Relaxed crystal structures

KCu2VSe4 (Ama2), relaxed in r2SCANh:
{"group": "Ama2", "cell": {"a": 7.627, "b": 18.728, "c": 5.575}, "sites": [["K", "4b", 0.25, 0.1846, 0], ["Cu", "4a", 0, 0, 0.2523], ["Cu", "4b", 0.25, 0.3918, 0.2342], ["V", "4b", 0.25, 0.392, 0.7348], ["Se", "4b", 0.25, 0.2921, 0.5031], ["Se", "4b", 0.25, 0.4941, 0.4926], ["Se", "8c", -0.002, 0.1097, 0.4707]]}
